Relaxed structures from a DFT study of the recoil ejection of OH from the surface of hydroxylated α-Al2O3(1-102), with 4.1 terminal OH and 4.1 bridging OH per nm²

They can include metastable forms, forms that only their symmetry keeps from distorting, and reference structures, such as a clean host or a free molecule. Many lattices were held, and may come from another functional. Learned potentials proposed many of the starting structures, and made any amorphous part.

A slab (60 Al, 20 H and 100 O atoms), relaxed in r2SCAN with the first 65 atoms held:
180
Lattice="10.7983 0 0 0.6738 11.2722 0 0 0 27.2" pbc="T T F"
H 9.309 0.597 2
H 5.128 2.852 2.002
H 0.938 5.106 2
H 7.551 7.364 2.001
H 3.372 9.616 2.002
O 9.184 0.006 2.743
O 5 2.26 2.744
O 0.815 4.515 2.743
O 7.429 6.771 2.744
O 3.245 9.024 2.744
H 6.199 1.309 3.363
H 2.016 3.564 3.362
H 8.631 5.818 3.363
H 4.444 8.073 3.362
H 11.059 10.328 3.363
O 6.59 0.655 4.027
O 2.405 2.909 4.026
O 9.019 5.164 4.027
O 4.834 7.418 4.027
O 0.65 9.673 4.026
O 1.938 0.255 4.116
O 8.552 2.51 4.116
O 4.368 4.764 4.116
O 10.981 7.018 4.116
O 6.796 9.273 4.116
Al 8.48 0.653 4.254
Al 4.296 2.907 4.255
Al 10.91 5.162 4.255
Al 6.725 7.416 4.255
Al 2.541 9.671 4.255
Al 1.013 1.689 4.575
Al 7.627 3.944 4.575
Al 3.443 6.198 4.575
Al 10.056 8.452 4.575
Al 5.872 10.707 4.576
O 10.252 0.896 5.113
O 4.387 1.123 5.067
O 6.068 3.151 5.114
O 0.202 3.378 5.067
O 1.883 5.405 5.114
O 6.816 5.633 5.067
O 8.497 7.659 5.114
O 2.631 7.887 5.067
O 4.312 9.914 5.114
O 9.245 10.141 5.067
Al 2.867 0.288 5.807
Al 9.481 2.543 5.807
Al 5.297 4.797 5.807
Al 1.112 7.052 5.807
Al 7.726 9.306 5.807
Al 6.195 1.466 5.877
Al 2.01 3.721 5.877
Al 8.624 5.975 5.878
Al 4.439 8.23 5.877
Al 11.053 10.484 5.877
O 7.992 1.322 6.22
O 1.819 1.793 6.235
O 3.807 3.576 6.22
O 8.433 4.047 6.235
O 10.421 5.831 6.22
O 4.249 6.301 6.235
O 6.236 8.085 6.22
O 10.862 8.556 6.235
O 2.051 10.34 6.22
O 6.678 10.811 6.236
O 10.096 2.154 7.538
O 5.912 4.408 7.537
O 1.727 6.663 7.537
O 8.341 8.918 7.537
O 4.156 11.172 7.538
O 5.492 1.722 7.558
O 1.307 3.975 7.558
O 7.921 6.231 7.558
O 3.737 8.485 7.558
O 10.35 10.74 7.558
Al 8.588 0.926 7.902
Al 1.107 2.061 7.931
Al 4.404 3.18 7.902
Al 7.721 4.315 7.93
Al 11.018 5.434 7.902
Al 3.536 6.57 7.93
Al 6.833 7.69 7.902
Al 10.15 8.825 7.931
Al 2.648 9.943 7.902
Al 5.965 11.079 7.931
O 7.098 0.094 8.631
O 1.231 0.348 8.611
O 2.913 2.348 8.631
O 7.845 2.602 8.611
O 9.527 4.603 8.631
O 3.661 4.857 8.611
O 5.342 6.857 8.63
O 10.275 7.112 8.611
O 1.157 9.112 8.631
O 6.09 9.366 8.611
Al 3.038 0.635 9.31
Al 6.354 1.771 9.341
Al 9.652 2.889 9.31
Al 2.17 4.025 9.34
Al 5.467 5.144 9.31
Al 8.784 6.279 9.34
Al 1.283 7.399 9.31
Al 4.599 8.534 9.341
Al 7.897 9.653 9.31
Al 11.213 10.789 9.341
O 4.847 0.542 9.705
O 9.45 0.975 9.685
O 0.663 2.797 9.706
O 5.266 3.229 9.685
O 7.276 5.051 9.706
O 1.082 5.484 9.684
O 3.092 7.306 9.705
O 7.695 7.738 9.685
O 9.706 9.56 9.706
O 3.51 9.992 9.685
O 2.325 0.905 11.004
O 6.951 1.377 11.024
O 8.939 3.158 11.004
O 2.766 3.631 11.023
O 4.754 5.413 11.004
O 9.381 5.885 11.024
O 0.569 7.668 11.004
O 5.196 8.14 11.024
O 7.183 9.923 11.004
O 1.011 10.395 11.024
Al 5.462 0.154 11.437
Al 8.748 1.231 11.366
Al 1.278 2.408 11.438
Al 4.563 3.486 11.366
Al 7.892 4.663 11.437
Al 0.38 5.741 11.366
Al 3.707 6.917 11.437
Al 6.993 7.995 11.367
Al 10.32 9.172 11.438
Al 2.808 10.249 11.367
O 4.691 1.801 12.131
O 0.506 4.055 12.131
O 7.12 6.31 12.131
O 2.935 8.564 12.131
O 9.549 10.819 12.131
O 10.556 1.574 12.178
O 6.371 3.828 12.177
O 2.187 6.083 12.177
O 8.801 8.337 12.178
O 4.616 10.592 12.177
Al 3.13 1.007 12.665
Al 9.744 3.261 12.665
Al 5.559 5.516 12.664
Al 1.375 7.77 12.665
Al 7.988 10.024 12.665
Al 6.462 2.044 12.985
Al 2.278 4.3 12.986
Al 8.892 6.553 12.986
Al 4.707 8.809 12.986
Al 11.321 11.062 12.986
O 6.393 0.188 13.126
O 2.209 2.443 13.127
O 8.822 4.697 13.127
O 4.637 6.952 13.126
O 11.251 9.205 13.126
O 8.352 2.041 13.214
O 4.168 4.296 13.213
O 10.782 6.549 13.213
O 6.598 8.804 13.213
O 2.413 11.06 13.213
H 8.742 1.387 13.881
H 4.559 3.641 13.881
H 0.376 5.895 13.881
H 6.99 8.149 13.881
H 2.804 10.405 13.881
O 9.947 0.432 14.5
O 5.758 2.688 14.498
O 1.573 4.946 14.499
O 8.191 7.199 14.499
O 4.001 9.454 14.499
H 5.634 2.096 15.245
H 1.448 4.353 15.245
H 8.061 6.603 15.242
H 3.878 8.862 15.246
H 10.498 11.11 15.245
